Relaxed structures from a DFT study of the gas-phase ligand exchange Cu(iPr-amd) + AlH(CH3)2 → CuH + Al(iPr-amd)(CH3)2; iPr-amd: N,N'-diisopropylacetamidinate

They can include metastable forms and fragments. Learned potentials proposed many of the starting structures.

A free molecule (1 Al, 10 C, 23 H and 2 N atoms, singlet), relaxed in ωB97X-D3(BJ):
36
pbc="F F F"
Al -0.816 0.408 -1.006
C -2.462 -0.564 -1.448
H -2.47 -0.907 -2.498
H -2.595 -1.457 -0.812
H -3.36 0.066 -1.318
C -0.315 2.016 -2.014
H 0.625 2.459 -1.639
H -1.091 2.8 -1.954
H -0.17 1.801 -3.087
C 1.47 -0.808 1.863
H 2.064 0.043 2.23
H 2.157 -1.6 1.541
H 0.867 -1.18 2.703
C 0.579 -0.352 0.74
N -0.431 0.499 0.893
C -0.922 1.004 2.161
H -0.084 1.084 2.877
C -1.98 0.064 2.748
H -2.363 0.443 3.71
H -1.568 -0.944 2.915
H -2.825 -0.032 2.048
C -1.488 2.405 1.935
H -0.718 3.075 1.524
H -2.321 2.364 1.214
H -1.869 2.837 2.873
N 0.691 -0.722 -0.531
C 1.759 -1.518 -1.105
H 2.007 -2.354 -0.425
C 3.019 -0.675 -1.324
H 3.827 -1.275 -1.774
H 3.389 -0.258 -0.374
H 2.793 0.169 -1.997
C 1.25 -2.114 -2.416
H 0.987 -1.308 -3.121
H 0.349 -2.722 -2.243
H 2.017 -2.746 -2.89

An intermediate (1 Al, 10 C, 1 Cu, 24 H and 2 N atoms, singlet), relaxed in ωB97X-D3(BJ):
38
pbc="F F F"
Cu 0.732 -1.215 1.791
C -1.287 -0.848 -1.863
H -0.972 -0.081 -2.584
H -1.061 -1.828 -2.292
H -2.379 -0.776 -1.748
C -0.597 -0.641 -0.527
N -0.012 -1.652 0.089
C 0.195 -2.969 -0.512
H -0.699 -3.287 -1.075
C 1.403 -2.953 -1.452
H 1.26 -2.239 -2.278
H 1.588 -3.949 -1.885
H 2.303 -2.641 -0.897
C 0.394 -3.973 0.621
H -0.476 -3.977 1.297
H 0.539 -4.993 0.233
H 1.292 -3.713 1.212
N -0.588 0.578 0.039
C -1.431 1.652 -0.521
H -2.002 1.262 -1.372
C -2.46 2.12 0.511
H -3.132 2.874 0.069
H -1.975 2.568 1.388
H -3.071 1.271 0.855
C -0.571 2.8 -1.054
H -1.203 3.583 -1.503
H 0.017 3.272 -0.252
H 0.132 2.437 -1.819
Al 0.8 1.146 1.315
C 2.497 1.182 0.314
H 3.371 1.231 0.986
H 2.551 2.06 -0.354
H 2.621 0.287 -0.32
C 0.333 2.644 2.501
H 1.2 2.813 3.164
H 0.124 3.605 2.001
H -0.523 2.417 3.158
H 1.089 -0.068 2.764

The reactants' complex (1 Al, 10 C, 1 Cu, 24 H and 2 N atoms, singlet), relaxed in ωB97X-D3(BJ):
38
pbc="F F F"
Cu 1.385 -1.07 1.059
C -2.123 -0.518 -1.132
H -2.065 -1.368 -1.818
H -3.016 -0.655 -0.503
H -2.266 0.392 -1.729
C -0.881 -0.4 -0.269
N -0.036 -1.41 -0.153
C -0.094 -2.618 -0.976
H -1.14 -2.939 -1.12
C 0.549 -2.371 -2.343
H 0.029 -1.57 -2.892
H 0.534 -3.282 -2.964
H 1.596 -2.056 -2.21
C 0.621 -3.74 -0.226
H 0.159 -3.908 0.758
H 0.589 -4.683 -0.794
H 1.684 -3.48 -0.071
N -0.634 0.739 0.397
C -1.689 1.763 0.533
H -2.612 1.399 0.062
C -2.012 1.996 2.011
H -2.835 2.722 2.115
H -1.136 2.386 2.548
H -2.319 1.052 2.489
C -1.291 3.056 -0.184
H -2.099 3.801 -0.118
H -0.39 3.499 0.268
H -1.08 2.863 -1.248
Al 1.18 1.298 0.892
C 2.508 0.008 2.255
H 3.178 0.855 2.03
H 3.201 -0.861 2.302
H 2.112 0.161 3.27
C 2.179 1.57 -0.784
H 2.06 0.716 -1.473
H 1.824 2.469 -1.319
H 3.261 1.702 -0.613
H 1.067 2.483 1.95
